Relaxed structures: Fm-3m NbC(100) on P63/mmc Os(10-10)

6 cells of NbC(100) on 5 of Os(10-10), with [01-3] along [2-423]; the film is strained by +1.6% and −3.6% in the plane and +0.5% along its normal. The learned potential PET-MAD placed the film on the substrate, for up to three pairs of terminations. DFT then relaxed up to 6 Å on each side of the interface, with the rest of the substrate held and the rest of the film rigid, and the same atoms of each slab alone.

The interface (36 C, 36 Nb and 50 Os atoms), relaxed in r2SCAN+rVV10:
122
Lattice="-5.4569 4.3148 0 -2.7285 -8.6295 0 0 0 38.4" pbc="T T F"
Os -5.453 -5.392 7.459
Os -2.724 -5.392 7.459
Os -5.453 -1.077 7.459
Os -2.724 -1.077 7.459
Os -5.453 3.238 7.459
Os -4.09 -7.551 8.121
Os -6.818 -3.236 8.121
Os -4.09 -3.236 8.121
Os -1.361 -3.236 8.121
Os -4.09 1.079 8.121
Os -4.091 -5.394 9.681
Os -6.82 -1.08 9.681
Os -4.091 -1.08 9.681
Os -1.363 -1.08 9.681
Os -4.091 3.235 9.681
Os -2.728 -7.551 10.467
Os -5.456 -3.236 10.467
Os -2.728 -3.236 10.467
Os -5.456 1.079 10.467
Os -2.728 1.079 10.467
Os -5.457 -5.394 12.069
Os -2.728 -5.394 12.069
Os -5.457 -1.079 12.069
Os -2.728 -1.079 12.069
Os -5.457 3.236 12.069
Os -4.093 -7.544 12.848
Os -4.09 1.068 12.85
Os -6.818 -3.229 12.854
Os -4.093 -3.233 12.858
Os -1.367 -3.242 12.854
Os -1.34 -1.087 14.428
Os -4.108 3.235 14.426
Os -4.099 -5.378 14.457
Os -6.817 -1.076 14.484
Os -4.095 -1.094 14.472
Os -2.745 -7.542 15.186
Os -5.476 -3.237 15.244
Os -2.711 -3.245 15.233
Os -5.454 1.066 15.217
Os -2.715 1.084 15.176
Os -5.494 -5.383 16.733
Os -2.696 -1.108 16.732
Os -5.456 3.232 16.705
Os -2.685 -5.363 16.802
Os -5.447 -1.103 16.808
Os -6.918 -3.345 17.547
Os -4.018 0.956 17.491
Os -4.128 -7.411 17.592
Os -4.102 -3.257 17.648
Os -1.318 -3.108 17.604
C -2.663 -6.271 18.715
C -2.722 0.94 19.309
C -6.812 -4.777 19.545
Nb -3.499 -1.211 19.516
Nb -4.844 -5.524 19.608
C -1.399 -2.067 19.575
C -5.516 -0.522 19.632
C -4.156 -3.388 19.687
Nb -0.641 -0.008 19.739
Nb -2.122 -4.256 19.789
Nb -4.856 1.631 19.805
Nb -6.103 -2.572 19.854
C -4.793 -5.59 21.844
Nb -6.82 -4.859 21.939
C -2.073 -4.131 21.946
Nb -4.12 -3.46 21.918
Nb -1.429 -1.969 21.939
C -3.429 -1.243 21.863
C -0.707 0.157 21.888
Nb -2.718 0.933 21.882
C -4.793 1.606 21.941
Nb -2.76 -6.314 22.017
C -6.155 -2.698 21.962
Nb -5.466 -0.528 21.958
Nb -4.807 -5.575 24.131
Nb -2.058 -4.116 24.147
Nb -6.149 -2.704 24.142
Nb -0.711 0.151 24.108
C -2.744 0.9 24.136
Nb -4.792 1.627 24.124
C -2.746 -6.293 24.167
C -6.843 -4.858 24.165
C -4.108 -3.414 24.173
C -1.385 -1.981 24.162
Nb -3.425 -1.253 24.166
C -5.475 -0.546 24.174
Nb -2.746 -6.292 26.41
C -4.792 -5.573 26.41
Nb -6.839 -4.854 26.41
C -2.064 -4.135 26.41
Nb -4.11 -3.416 26.41
C -6.156 -2.697 26.41
Nb -1.382 -1.978 26.41
C -3.428 -1.259 26.41
Nb -5.474 -0.539 26.41
C -0.7 0.18 26.41
Nb -2.746 0.899 26.41
C -4.792 1.618 26.41
Nb -4.793 -5.573 28.611
Nb -2.065 -4.135 28.611
Nb -6.158 -2.697 28.611
Nb -3.429 -1.259 28.611
Nb -0.701 0.18 28.611
Nb -4.793 1.618 28.611
C -2.746 -6.291 28.668
C -6.838 -4.853 28.668
C -4.11 -3.415 28.668
C -1.382 -1.977 28.668
C -5.474 -0.538 28.668
C -2.746 0.9 28.668
Nb -2.744 -6.289 30.743
Nb -6.837 -4.85 30.743
Nb -4.109 -3.412 30.743
Nb -1.38 -1.974 30.743
Nb -5.473 -0.536 30.743
Nb -2.744 0.903 30.743
C -4.79 -5.572 30.969
C -2.062 -4.134 30.969
C -6.154 -2.696 30.969
C -3.426 -1.257 30.969
C -0.697 0.181 30.969
C -4.79 1.619 30.969

The strained slab of Fm-3m NbC(100) alone (36 C and 36 Nb atoms), relaxed in r2SCAN+rVV10:
72
Lattice="-5.4569 4.3148 0 -2.7285 -8.6295 0 0 0 25.6" pbc="T T F"
C -2.758 -6.299 7.141
C -6.851 -4.861 7.141
C -4.122 -3.422 7.141
C -1.394 -1.984 7.141
C -5.487 -0.546 7.141
C -2.758 0.893 7.141
Nb -4.805 -5.579 7.33
Nb -2.076 -4.141 7.33
Nb -6.169 -2.703 7.33
Nb -3.441 -1.265 7.33
Nb -0.712 0.174 7.33
Nb -4.805 1.612 7.33
C -4.805 -5.579 9.407
C -2.076 -4.141 9.407
C -6.169 -2.703 9.407
C -3.441 -1.265 9.407
C -0.712 0.174 9.407
C -4.805 1.612 9.407
Nb -2.758 -6.299 9.477
Nb -6.851 -4.861 9.477
Nb -4.123 -3.422 9.477
Nb -1.394 -1.984 9.477
Nb -5.487 -0.546 9.477
Nb -2.758 0.892 9.477
C -2.758 -6.299 11.706
Nb -4.805 -5.579 11.651
C -6.851 -4.861 11.706
Nb -2.076 -4.141 11.651
C -4.123 -3.422 11.706
Nb -6.169 -2.703 11.651
C -1.394 -1.984 11.706
Nb -3.44 -1.265 11.651
C -5.487 -0.546 11.706
Nb -0.712 0.174 11.651
C -2.758 0.892 11.706
Nb -4.805 1.612 11.651
Nb -2.758 -6.298 13.931
C -4.804 -5.579 13.931
Nb -6.851 -4.86 13.931
C -2.076 -4.141 13.931
Nb -4.122 -3.422 13.931
C -6.169 -2.703 13.931
Nb -1.394 -1.984 13.931
C -3.44 -1.265 13.931
Nb -5.487 -0.545 13.931
C -0.712 0.174 13.931
Nb -2.758 0.893 13.931
C -4.804 1.612 13.931
Nb -4.806 -5.579 16.131
Nb -2.077 -4.141 16.131
Nb -6.17 -2.703 16.131
Nb -3.441 -1.265 16.131
Nb -0.713 0.174 16.131
Nb -4.806 1.612 16.131
C -2.758 -6.297 16.189
C -6.851 -4.859 16.189
C -4.122 -3.421 16.189
C -1.394 -1.983 16.189
C -5.486 -0.544 16.189
C -2.758 0.894 16.189
Nb -2.757 -6.295 18.264
Nb -6.849 -4.856 18.264
Nb -4.121 -3.418 18.264
Nb -1.393 -1.98 18.264
Nb -5.485 -0.542 18.264
Nb -2.757 0.897 18.264
C -4.802 -5.578 18.49
C -2.074 -4.14 18.49
C -6.166 -2.702 18.49
C -3.438 -1.263 18.49
C -0.709 0.175 18.49
C -4.802 1.613 18.49
